Relaxed point defects in Sn2CPO6 (P21/c)

Each is one defect in a periodic cell, named by the atoms that it adds and removes. Nearby atoms may have rearranged, and its site needn't be the most stable one. Unless it was free, the lattice is the bulk crystal's, which may come from another functional.

C in place of one Sn atom (C17O96P16Sn31, charge +2), loosely relaxed in r2SCAN:
160
Lattice="9.5046 -5.8989 -0.1027 9.5046 5.8989 -0.1027 2.6075 0 22.0721" pbc="T T T"
O 11.861 -1.203 0.247
O 16.775 -1.149 0.234
C 11.503 -2.407 0.338
O 7.18 -1.08 0.27
C 6.885 -2.296 0.405
O 2.426 -1.195 0.409
C 11.563 3.501 0.388
C 6.866 3.562 0.403
Sn 10.495 -5.225 1.138
O 10.601 -2.876 1.078
O 6.027 -2.766 1.2
Sn 5.819 0.761 1.197
O 10.682 3.042 1.163
O 5.98 3.105 1.175
Sn 10.497 0.724 1.346
Sn 15.363 0.831 1.268
O 12.305 0.932 2.371
O 7.513 0.98 2.37
O 17.179 1.066 2.434
O 2.546 1.112 2.639
O 14.359 1.958 3.31
O 9.52 1.841 3.542
P 12.896 1.528 3.65
P 7.997 1.577 3.697
O 9.587 -3.956 3.833
O 4.372 2.367 3.789
P 7.878 -4.203 3.891
Sn 15.134 -1.763 3.926
P 3.12 1.565 3.947
O 7.343 -2.814 4.03
Sn 5.408 -1.905 3.975
O 7.354 2.935 4.002
Sn 10.311 3.819 3.954
O 12.175 2.798 4.13
O 11.53 -3.139 4.553
C 10.254 -3.2 4.65
O 12.929 0.459 4.749
O 7.711 0.567 4.814
O 17.212 0.733 4.927
O 3.101 0.512 5.019
O 9.601 -2.53 5.529
O 5.315 -2.471 6.02
O 15.02 -2.222 5.984
O 10.023 3.508 6.029
O 10.671 -0.313 6.279
P 9.892 -1.46 6.838
Sn 12.433 0.876 6.753
O 5.744 -0.122 6.884
Sn 7.571 0.928 6.881
O 1.041 -0.033 6.959
O 15.252 0.096 7.002
Sn 17.154 0.969 7.105
P 5.146 -1.506 7.195
P 14.697 -1.329 7.177
O 8.47 -1.093 7.2
Sn 2.981 0.77 7.224
P 9.866 4.515 7.168
O 13.161 -1.127 7.332
O 17.866 -1.055 7.302
O 3.631 -1.241 7.46
O 10.538 -2.35 7.872
O 5.708 -2.145 8.464
O 15.173 -2.005 8.464
O 10.382 3.884 8.466
Sn 12.173 -2.235 9.284
O 11.658 -0.017 9.362
Sn 12.168 3.524 9.482
Sn 7.412 -2.302 9.642
Sn 7.474 3.618 9.597
O 7.24 0.032 9.693
O 16.837 0.051 9.683
O 2.549 -0.049 9.764
C 10.92 0.457 10.277
C 11.161 -5.475 10.428
C 15.932 0.511 10.436
O 10.655 1.67 10.445
O 10.764 -4.288 10.459
C 6.381 0.504 10.488
O 15.562 1.71 10.495
O 6.04 1.71 10.585
O 10.632 -1.743 11.112
O 15.616 -1.68 11.323
C 10.306 -0.539 11.271
O 10.868 4.136 11.344
O 6.043 -1.693 11.363
C 5.688 -0.485 11.442
C 15.223 -0.486 11.371
C 10.5 5.337 11.41
O 14.3 -0.054 12.115
O 19.132 -0.114 12.1
O 9.523 -0.094 12.154
O 4.817 -0.043 12.233
Sn 9.351 -3.756 12.445
Sn 14.101 -3.665 12.438
Sn 9.325 2.177 12.508
Sn 14.06 2.202 12.49
O 11.188 -3.902 13.425
O 11.183 1.921 13.422
O 15.929 1.974 13.401
O 6.436 1.991 13.507
O 18.013 1.085 14.406
O 8.506 1.085 14.516
O 13.253 1.089 14.478
O 3.754 1.118 14.563
P 11.743 -4.5 14.726
P 11.732 1.357 14.739
P 16.502 1.367 14.688
P 6.993 1.375 14.797
Sn 14.002 -0.952 14.92
Sn 18.753 -0.945 14.882
Sn 9.238 -0.964 14.951
Sn 4.477 -0.921 15.007
O 15.887 0.005 15.03
O 20.633 0.04 14.98
O 6.369 0.016 15.131
O 11.128 -0.001 15.11
O 11.548 2.4 15.845
O 16.339 2.377 15.828
O 11.57 -3.477 15.853
O 6.835 2.384 15.938
O 18.498 -0.509 16.948
O 8.965 -0.559 17.012
O 13.798 -0.531 16.987
O 4.263 -0.524 17.078
O 14.19 2.985 17.747
O 9.447 -2.924 17.812
O 14.206 -2.912 17.787
O 9.443 3.015 17.842
Sn 11.347 -3.861 17.916
Sn 16.062 1.987 17.881
Sn 11.326 2.053 17.917
Sn 6.604 2.038 18.009
P 13.599 -1.544 18.115
P 18.327 -1.521 18.082
P 13.589 4.352 18.097
P 8.826 -1.565 18.153
O 12.073 -1.805 18.358
O 16.817 -1.814 18.359
O 12.07 4.086 18.365
O 7.315 -1.861 18.458
O 9.393 -0.952 19.44
O 14.127 -0.949 19.427
O 18.889 -0.916 19.379
O 4.649 -0.964 19.505
Sn 11.271 -0.636 20.317
Sn 6.522 -0.754 20.407
Sn 15.946 -0.697 20.422
Sn 11.252 5.221 20.379
O 15.757 -2.965 20.737
O 15.751 2.922 20.724
O 11.028 2.975 20.724
O 11.094 -2.866 20.76
C 14.866 -3.401 21.506
O 9.712 1.372 21.53
C 14.856 2.5 21.507
C 10.125 2.565 21.497
C 10.232 -3.298 21.569
O 14.468 1.306 21.578
O 9.915 -4.509 21.701
O 5.037 1.279 21.702

C in place of one Sn atom (C17O96P16Sn31, charge -2, atomic moments summing to 1.3 μB), loosely relaxed in r2SCAN:
160
Lattice="9.5046 -5.8989 -0.1027 9.5046 5.8989 -0.1027 2.6075 0 22.0721" pbc="T T T"
O 12.059 -1.349 0.212
O 16.579 -1.296 0.211
C 12.137 -2.626 0.317
O 2.334 -1.379 0.292
O 7.211 -1.266 0.333
C 11.437 3.341 0.287
C 6.817 -2.455 0.403
C 6.714 3.401 0.386
O 10.57 2.913 1.111
O 5.894 -2.88 1.154
O 5.844 2.928 1.169
Sn 5.719 0.598 1.329
Sn 15.222 0.742 1.35
Sn 10.413 0.646 1.411
O 11.893 -3.187 1.547
C 11.384 -4.467 1.584
O 17.036 1.015 2.329
O 7.478 0.883 2.432
O 12.232 0.945 2.377
O 2.387 0.875 2.791
O 14.265 1.863 3.438
O 9.51 1.814 3.482
O 4.661 1.86 3.526
P 8.002 1.526 3.723
P 12.751 1.571 3.68
P 7.983 -4.327 3.786
O 9.488 -4.039 3.763
Sn 15.005 -2.018 3.823
Sn 10.21 3.896 3.848
Sn 5.458 -2.009 3.976
P 3.24 1.569 4.026
O 7.349 2.885 4.013
O 12.114 2.931 3.987
O 7.324 -2.963 4.09
Sn 10.188 -2.074 4.053
O 12.081 -3.031 4.333
O 17.159 0.524 4.761
O 12.568 0.566 4.818
O 7.805 0.544 4.883
O 3.18 0.481 5.073
O 14.828 -2.38 5.896
O 9.965 3.492 5.944
O 5.258 -2.374 6.053
O 9.987 -2.371 6.115
O 15.195 -0.018 6.782
Sn 17.09 0.916 6.838
O 0.927 -0.062 6.905
O 5.706 -0.005 6.873
O 10.461 0.015 6.85
Sn 12.398 0.911 6.914
P 14.574 -1.4 7.049
Sn 7.57 0.973 6.953
P 9.808 4.465 7.109
P 5.078 -1.369 7.195
P 9.822 -1.326 7.218
O 13.062 -1.136 7.237
Sn 2.785 0.898 7.177
O 17.798 -1.128 7.275
O 8.307 -1.029 7.437
O 3.571 -1.092 7.452
O 15.106 -2.034 8.343
O 10.359 3.826 8.385
O 5.635 -1.981 8.485
O 10.335 -1.911 8.537
Sn 7.437 3.692 9.438
Sn 7.451 -2.211 9.482
Sn 12.136 3.735 9.524
Sn 12.113 -2.354 9.559
O 16.71 0.06 9.578
O 2.461 0.051 9.719
O 7.256 0.074 9.738
O 12.05 0.052 9.717
C 15.842 0.51 10.377
C 11.07 -5.419 10.469
O 10.754 -4.147 10.537
C 6.36 0.513 10.513
C 11.158 0.507 10.473
O 10.767 1.706 10.527
O 15.482 1.709 10.463
O 5.977 1.704 10.585
O 15.541 -1.684 11.255
C 15.167 -0.489 11.331
O 10.751 4.194 11.287
O 6.069 -1.688 11.38
O 10.848 -1.67 11.394
C 10.464 -0.468 11.437
C 10.425 5.463 11.351
C 5.684 -0.494 11.457
O 14.282 -0.043 12.114
O 19.032 -0.017 12.099
O 4.794 -0.061 12.238
O 9.571 -0.009 12.19
Sn 9.393 -3.718 12.355
Sn 14.098 -3.685 12.416
Sn 14.108 2.241 12.382
Sn 9.435 2.38 12.354
O 15.946 1.944 13.33
O 11.206 -3.85 13.434
O 11.212 2.056 13.418
O 6.438 1.974 13.465
O 3.767 1.117 14.548
O 13.252 1.119 14.461
O 17.99 1.104 14.456
O 8.492 1.143 14.589
P 11.755 -4.498 14.703
P 11.739 1.423 14.714
P 16.476 1.384 14.657
Sn 18.75 -0.903 14.81
P 6.978 1.418 14.795
Sn 9.2 -0.883 14.924
Sn 13.964 -0.924 14.875
O 20.646 0.028 14.899
Sn 4.49 -0.917 15.024
O 15.844 0.03 15.015
O 11.103 0.066 15.027
O 6.361 0.048 15.134
O 16.255 2.428 15.752
O 11.59 -3.523 15.872
O 6.75 2.45 15.895
O 11.576 2.429 15.857
O 13.668 -0.554 16.927
O 18.67 -0.485 16.898
O 9.076 -0.578 17.02
O 4.21 -0.497 17.079
O 9.482 -2.978 17.772
O 14.225 -2.884 17.78
Sn 16.076 2.021 17.833
O 9.501 3.032 17.834
O 14.215 3.043 17.779
Sn 11.345 -3.939 17.924
Sn 11.372 2.075 17.941
P 18.385 -1.488 18.02
Sn 6.646 2.113 18.029
P 8.855 -1.617 18.119
P 13.561 -1.544 18.092
P 13.598 4.403 18.135
O 16.865 -1.736 18.158
O 7.344 -1.898 18.325
O 12.056 -1.879 18.387
O 12.095 4.089 18.431
O 18.889 -0.896 19.346
O 9.401 -1.051 19.439
O 14.082 -0.856 19.355
O 4.674 -0.85 19.501
O 15.9 -2.838 20.386
Sn 11.247 -0.803 20.375
Sn 15.869 -0.644 20.434
Sn 11.162 5.175 20.544
O 15.497 2.7 20.56
Sn 6.437 -0.864 20.652
O 10.897 2.867 20.726
O 11.002 -3.046 20.757
C 15.356 -3.454 21.4
C 14.651 2.304 21.398
C 10.114 -3.471 21.544
O 14.265 1.11 21.534
O 19.229 1.236 21.526
C 10.016 2.416 21.505
O 9.665 1.21 21.586
O 5.915 1.185 21.664

C in place of one Sn atom (C17O96P16Sn31, charge -1, atomic moments summing to 0.7 μB), loosely relaxed in r2SCAN:
160
Lattice="9.5046 -5.8989 -0.1027 9.5046 5.8989 -0.1027 2.6075 0 22.0721" pbc="T T T"
O 12.065 -1.333 0.219
O 16.583 -1.287 0.211
C 12.099 -2.613 0.313
O 2.353 -1.368 0.309
O 7.216 -1.261 0.331
C 11.464 3.349 0.298
C 6.824 -2.452 0.402
C 6.729 3.406 0.389
O 10.599 2.911 1.119
O 5.905 -2.879 1.155
O 5.864 2.929 1.174
Sn 5.735 0.596 1.312
Sn 15.225 0.736 1.321
Sn 10.436 0.635 1.371
O 11.814 -3.176 1.532
C 11.31 -4.465 1.56
O 17.024 0.994 2.33
O 7.468 0.863 2.443
O 12.231 0.919 2.385
O 2.348 0.867 2.748
O 14.255 1.858 3.446
O 9.487 1.814 3.502
O 4.627 1.858 3.489
P 7.984 1.511 3.732
P 12.745 1.556 3.68
P 7.963 -4.345 3.786
O 9.469 -4.066 3.781
Sn 14.982 -2.024 3.8
Sn 10.198 3.88 3.845
Sn 10.156 -2.088 4.02
Sn 5.449 -2.018 3.963
P 3.207 1.555 3.976
O 7.31 2.858 4.034
O 12.094 2.906 4.001
O 7.312 -2.976 4.085
O 12.042 -3.063 4.327
O 12.57 0.549 4.825
O 17.122 0.511 4.763
O 7.789 0.523 4.892
O 3.163 0.448 5.014
O 14.756 -2.356 5.891
O 9.975 3.497 5.968
O 5.242 -2.368 6.057
O 9.966 -2.347 6.097
O 10.43 0.048 6.822
O 15.155 0 6.789
Sn 17.059 0.931 6.822
O 0.915 -0.035 6.896
O 5.665 0.007 6.881
Sn 12.354 0.949 6.883
Sn 7.542 0.986 6.941
P 14.549 -1.384 7.052
Sn 2.792 0.909 7.074
P 9.797 4.493 7.106
P 5.06 -1.368 7.196
P 9.804 -1.3 7.193
O 13.031 -1.115 7.305
O 17.788 -1.111 7.27
O 8.29 -1.015 7.44
O 3.544 -1.102 7.468
O 15.094 -2.029 8.337
O 10.351 3.891 8.408
O 5.617 -1.971 8.492
O 10.352 -1.869 8.509
Sn 12.21 -2.203 9.414
Sn 7.423 3.682 9.437
Sn 12.171 3.667 9.415
Sn 7.448 -2.195 9.471
O 16.711 0.061 9.588
O 7.251 0.081 9.741
O 12.071 0.081 9.71
O 2.464 0.062 9.755
C 11.093 -5.382 10.441
C 15.841 0.512 10.385
O 10.733 -4.183 10.523
C 6.354 0.517 10.515
C 11.162 0.516 10.472
O 10.764 1.704 10.535
O 15.483 1.711 10.474
O 5.97 1.709 10.588
O 15.536 -1.684 11.256
C 15.165 -0.488 11.338
O 10.777 4.22 11.308
O 6.061 -1.684 11.378
O 10.871 -1.681 11.356
C 10.483 -0.489 11.419
C 10.41 5.417 11.391
C 5.673 -0.492 11.455
O 14.287 -0.042 12.128
O 19.034 -0.035 12.074
O 4.775 -0.06 12.228
O 9.579 -0.053 12.186
Sn 14.1 -3.676 12.428
Sn 14.106 2.236 12.401
Sn 9.359 -3.653 12.475
Sn 9.344 2.215 12.484
O 15.958 1.957 13.331
O 11.212 -3.918 13.414
O 11.193 2.007 13.444
O 6.444 1.956 13.471
O 18.02 1.117 14.409
O 8.518 1.107 14.518
O 13.269 1.112 14.467
O 3.775 1.096 14.56
P 11.762 -4.535 14.709
P 11.756 1.398 14.739
P 16.5 1.395 14.654
P 7.001 1.395 14.792
Sn 13.999 -0.929 14.893
Sn 18.746 -0.924 14.862
O 20.656 -0.011 14.897
Sn 9.25 -0.931 14.956
O 15.89 0.032 15.007
Sn 4.516 -0.936 15.052
O 6.399 0.024 15.137
O 11.137 0.031 15.057
O 16.3 2.431 15.754
O 11.57 -3.542 15.853
O 6.826 2.423 15.897
O 11.587 2.409 15.872
O 13.712 -0.536 16.938
O 18.663 -0.469 16.913
O 9.083 -0.566 17.014
O 4.233 -0.486 17.088
O 9.506 -2.957 17.774
O 14.247 -2.877 17.762
O 9.524 3.05 17.833
O 14.235 3.055 17.782
Sn 11.368 -3.923 17.934
Sn 16.094 2.036 17.854
P 18.397 -1.481 18.04
Sn 11.392 2.084 17.969
P 8.869 -1.603 18.127
P 13.587 -1.537 18.094
Sn 6.659 2.112 18.05
P 13.613 4.412 18.145
O 16.879 -1.741 18.176
O 7.362 -1.884 18.326
O 12.079 -1.867 18.369
O 12.11 4.098 18.429
O 9.418 -1.021 19.436
O 14.103 -0.871 19.368
O 18.905 -0.882 19.356
O 4.68 -0.842 19.512
O 15.905 -2.856 20.406
Sn 11.26 -0.792 20.383
Sn 15.892 -0.653 20.446
O 15.532 2.726 20.572
Sn 11.177 5.195 20.566
O 11.003 -3.038 20.748
Sn 6.432 -0.81 20.679
O 10.912 2.883 20.727
C 15.297 -3.456 21.395
C 14.684 2.322 21.402
C 10.12 -3.464 21.54
O 14.296 1.126 21.526
O 19.238 1.241 21.523
C 10.038 2.425 21.509
O 5.764 1.179 21.639
O 9.7 1.215 21.594

C in place of one Sn atom (C17O96P16Sn31, charge -3, atomic moments summing to 2 μB), loosely relaxed in r2SCAN:
160
Lattice="9.5046 -5.8989 -0.1027 9.5046 5.8989 -0.1027 2.6075 0 22.0721" pbc="T T T"
O 2.216 -1.314 0.224
C 11.496 -2.474 0.278
O 12.033 -1.293 0.256
O 7.193 -1.139 0.303
O 16.827 -1.136 0.257
C 11.48 3.362 0.28
C 6.836 -2.343 0.39
C 7.018 3.503 0.418
O 10.552 -2.811 0.984
O 10.681 2.867 1.119
O 5.946 -2.792 1.158
Sn 15.404 0.786 1.246
Sn 10.623 0.522 1.316
Sn 5.917 0.744 1.253
O 6.18 3.047 1.352
C 1.482 0.433 2.101
O 17.182 1.173 2.261
O 2.537 0.778 2.375
O 12.394 0.879 2.374
O 7.614 0.813 2.475
Sn 15.568 -1.883 3.227
O 14.375 1.818 3.531
O 9.691 1.651 3.58
O 4.882 2.255 3.616
P 12.85 1.551 3.679
P 8.132 -4.306 3.771
O 9.63 -3.982 3.767
P 8.174 1.413 3.765
O 12.224 2.939 3.886
Sn 10.263 3.756 3.897
Sn 5.561 -2.041 4.033
Sn 10.233 -1.983 4.005
O 7.609 2.835 4.046
O 7.421 -3.011 4.229
O 12.286 -2.514 4.186
P 13.357 -3.463 4.626
O 17.348 0.43 4.638
O 12.55 0.608 4.847
O 7.881 0.476 4.93
O 3.387 1.135 5.324
O 14.28 -2.675 5.721
O 10.202 3.402 6.021
O 5.238 -2.375 6.101
O 10.17 -2.385 6.097
O 15.235 -0.459 6.333
Sn 17.004 0.712 6.705
P 14.411 -1.597 6.895
O 0.988 -0.086 6.877
O 5.775 -0.025 6.923
O 10.444 0.002 6.934
Sn 12.326 0.949 6.921
Sn 7.691 0.858 7.025
O 17.859 -1.223 7.11
P 9.888 4.432 7.112
P 5.08 -1.353 7.23
P 9.86 -1.401 7.219
O 8.334 -1.166 7.348
O 13.014 -1.115 7.257
Sn 2.735 0.922 7.414
O 3.579 -1.028 7.455
O 15.055 -2.338 8.047
O 5.564 -1.997 8.537
O 10.362 3.898 8.464
O 10.333 -1.99 8.553
O 16.489 -0.056 9.353
Sn 7.287 3.663 9.461
Sn 7.319 -2.487 9.554
Sn 12.074 -2.372 9.649
Sn 12.129 3.68 9.605
O 7.308 -0.056 9.747
O 11.956 0.046 9.709
O 2.529 0.015 9.832
C 15.682 0.384 10.287
O 15.427 1.664 10.416
C 11.107 -5.444 10.549
C 6.422 0.402 10.507
C 11.084 0.506 10.481
O 10.706 1.711 10.543
O 10.766 -4.177 10.58
O 6.023 1.598 10.562
O 15.381 -1.804 11.082
C 15.085 -0.531 11.2
O 6.101 -1.782 11.405
O 10.766 -1.672 11.408
O 10.788 4.171 11.361
C 10.448 5.438 11.414
C 5.745 -0.575 11.477
C 10.394 -0.465 11.451
O 14.268 -0.112 12.129
O 19.024 -0.054 12.131
O 9.513 -0.001 12.213
Sn 14.163 -3.657 12.293
O 4.886 -0.11 12.268
Sn 14.128 2.085 12.29
Sn 9.339 -3.767 12.413
Sn 9.421 2.396 12.394
O 11.197 2.001 13.433
O 15.93 1.955 13.373
O 11.157 -3.864 13.472
O 6.44 2.046 13.475
O 13.226 1.066 14.509
O 17.984 1.092 14.463
O 3.73 1.104 14.575
O 8.472 1.156 14.594
P 11.734 -4.485 14.744
P 11.718 1.374 14.734
P 16.463 1.368 14.681
P 6.955 1.426 14.784
Sn 13.97 -0.947 14.897
Sn 18.735 -0.908 14.856
Sn 4.449 -0.921 14.97
Sn 9.159 -0.882 14.955
O 11.071 0.019 15.046
O 15.854 -0.001 15.016
O 20.605 0.058 14.992
O 6.332 0.052 15.075
O 16.263 2.384 15.806
O 11.59 -3.478 15.89
O 6.717 2.423 15.922
O 11.529 2.38 15.871
O 18.499 -0.535 16.932
O 13.81 -0.562 16.99
O 4.284 -0.542 17.05
O 9.02 -0.489 17.039
O 9.48 -2.857 17.839
O 14.201 -2.927 17.84
O 9.442 2.996 17.837
O 14.212 2.985 17.793
Sn 16.116 2.064 17.904
Sn 11.352 -3.833 17.962
Sn 6.601 2.04 18.009
Sn 11.323 2.058 17.958
P 13.612 -1.542 18.145
P 18.331 -1.535 18.079
P 13.569 4.349 18.074
P 8.814 -1.509 18.163
O 16.82 -1.839 18.323
O 12.053 4.063 18.267
O 7.311 -1.818 18.357
O 12.089 -1.796 18.389
O 14.162 -0.932 19.439
O 18.885 -0.922 19.364
O 4.552 -0.92 19.485
O 9.347 -0.896 19.469
Sn 11.2 -0.595 20.397
Sn 15.977 -0.796 20.516
Sn 11.21 5.201 20.538
O 15.691 2.885 20.648
O 15.767 -3.032 20.686
O 10.988 -2.88 20.704
Sn 6.212 -0.587 20.67
O 11.05 2.974 20.691
C 14.782 -3.481 21.373
O 4.859 1.247 21.426
C 14.843 2.395 21.432
C 10.141 -3.329 21.511
O 14.551 1.171 21.542
O 19.281 1.366 21.49
O 9.825 1.317 21.642
C 10.187 2.574 21.574

C in place of one P atom (C17O96P15Sn32, charge +1), loosely relaxed in r2SCAN:
160
Lattice="9.5046 -5.8989 -0.1027 9.5046 5.8989 -0.1027 2.6075 0 22.0721" pbc="T T T"
O 6.911 -1.301 0.119
O 11.875 -1.208 0.17
C 6.616 -2.506 0.299
C 11.507 -2.405 0.293
O 16.679 -1.283 0.289
O 2.442 -1.182 0.445
C 6.778 3.42 0.444
C 11.601 3.503 0.369
O 10.627 -2.825 1.093
O 10.698 3.048 1.117
O 5.806 -2.943 1.166
O 5.877 2.996 1.214
Sn 10.459 0.779 1.317
Sn 15.126 0.712 1.429
Sn 10.349 -5.077 1.517
Sn 5.671 0.728 1.48
O 7.505 0.93 2.438
O 12.247 0.956 2.383
O 16.979 0.99 2.364
O 2.71 1.029 2.519
O 14.296 1.836 3.449
O 9.543 -4.001 3.462
O 9.564 1.853 3.451
O 4.795 1.866 3.558
P 8.059 1.549 3.731
P 12.773 1.563 3.692
P 8.029 -4.299 3.761
P 3.281 1.6 3.825
Sn 15.052 -2.014 3.886
Sn 10.268 3.883 3.912
Sn 5.503 -2.013 3.991
Sn 10.304 -1.95 3.955
O 12.165 2.934 4.011
O 7.407 -2.945 4.106
O 12.178 -2.937 4.083
O 7.427 2.908 4.065
O 12.574 0.554 4.824
O 17.397 0.583 4.791
O 7.895 0.541 4.871
O 3.097 0.568 4.94
O 10.031 -2.389 5.999
O 14.812 -2.409 5.951
O 10.039 3.505 5.979
O 5.279 -2.403 6.055
O 15.24 -0.023 6.721
O 5.736 -0.022 6.821
O 10.486 -0.023 6.803
O 0.981 -0.022 6.891
Sn 7.624 0.938 6.94
Sn 12.375 0.928 6.904
Sn 17.128 0.94 6.865
Sn 2.863 0.942 7.01
P 9.857 -1.381 7.14
P 14.622 -1.383 7.071
P 9.867 4.513 7.12
P 5.114 -1.377 7.179
O 13.106 -1.106 7.325
O 17.858 -1.101 7.287
O 3.601 -1.089 7.446
O 8.347 -1.092 7.402
O 10.406 -2 8.432
O 15.167 -1.971 8.379
O 10.422 3.899 8.412
O 5.662 -1.972 8.483
Sn 12.246 -2.232 9.391
Sn 7.495 3.688 9.448
Sn 12.264 3.678 9.379
Sn 7.48 -2.194 9.484
O 16.795 0.056 9.649
O 12.026 0.021 9.68
O 7.265 0.083 9.741
O 2.525 0.054 9.786
C 15.892 0.499 10.412
C 11.152 -5.417 10.479
C 6.375 0.519 10.521
C 11.17 0.467 10.492
O 15.532 1.699 10.496
O 10.782 -4.217 10.578
O 5.99 1.715 10.583
O 10.817 1.67 10.578
O 15.541 -1.704 11.255
C 15.164 -0.506 11.325
O 10.838 4.175 11.319
O 6.09 -1.671 11.413
O 10.848 -1.73 11.36
C 10.468 5.372 11.416
C 5.706 -0.477 11.484
C 10.505 -0.527 11.464
O 14.243 -0.07 12.068
O 19.088 -0.088 12.098
Sn 14.156 -3.602 12.327
O 9.662 -0.061 12.282
O 4.822 -0.023 12.263
Sn 9.423 -3.708 12.426
Sn 14.141 2.212 12.404
Sn 9.44 2.272 12.406
O 15.972 1.78 13.354
O 6.466 2.075 13.443
O 11.19 -3.944 13.491
O 11.243 2.139 13.473
O 18 0.976 14.544
O 13.295 1.139 14.471
O 8.502 1.165 14.535
P 16.495 1.275 14.695
P 6.973 1.431 14.738
P 11.777 1.402 14.708
P 11.663 -4.574 14.809
O 11.179 -0.009 14.84
O 3.695 1.142 14.784
Sn 18.748 -1.064 14.908
Sn 13.921 -0.944 14.919
O 20.619 -0.097 14.922
Sn 4.444 -0.883 14.994
Sn 9.259 -0.797 14.985
O 6.347 0.058 14.999
O 15.813 0.014 15.208
O 16.3 2.456 15.695
O 11.549 2.262 15.946
O 6.76 2.407 15.897
O 11.275 -3.642 15.965
O 18.669 -0.722 16.994
O 13.452 -0.644 16.957
O 4.552 -0.693 17.122
O 9.617 -0.12 17.129
O 7.692 -1.101 17.603
Sn 7.222 -3.056 17.689
O 14.067 -2.987 17.688
Sn 6.458 1.995 17.949
Sn 10.964 -4.141 18.019
C 8.887 -0.672 18.007
Sn 11.415 1.852 18.018
O 9.535 2.841 18.003
P 13.355 -1.69 18.073
P 18.378 -1.698 18.14
O 14.811 3.014 18.079
O 8.904 -3.762 18.248
P 13.865 4.283 18.216
O 16.841 -1.933 18.279
O 12.437 3.757 18.344
O 11.859 -2.025 18.394
O 9.193 -0.816 19.234
O 13.938 -1.086 19.37
O 18.833 -1.06 19.462
O 4.717 -0.864 19.604
Sn 11.087 -0.815 20.334
Sn 15.795 -0.731 20.283
O 10.743 -3.067 20.606
Sn 11.085 5.167 20.643
O 15.708 -2.992 20.668
Sn 6.365 -0.495 20.827
O 10.975 2.861 20.814
O 15.856 3.011 20.77
C 9.924 -3.521 21.453
C 14.82 -3.422 21.452
O 19.157 1.164 21.521
O 14.542 1.339 21.526
C 14.937 2.533 21.487
O 9.652 1.234 21.618
C 10.06 2.418 21.563
O 4.961 1.273 21.67
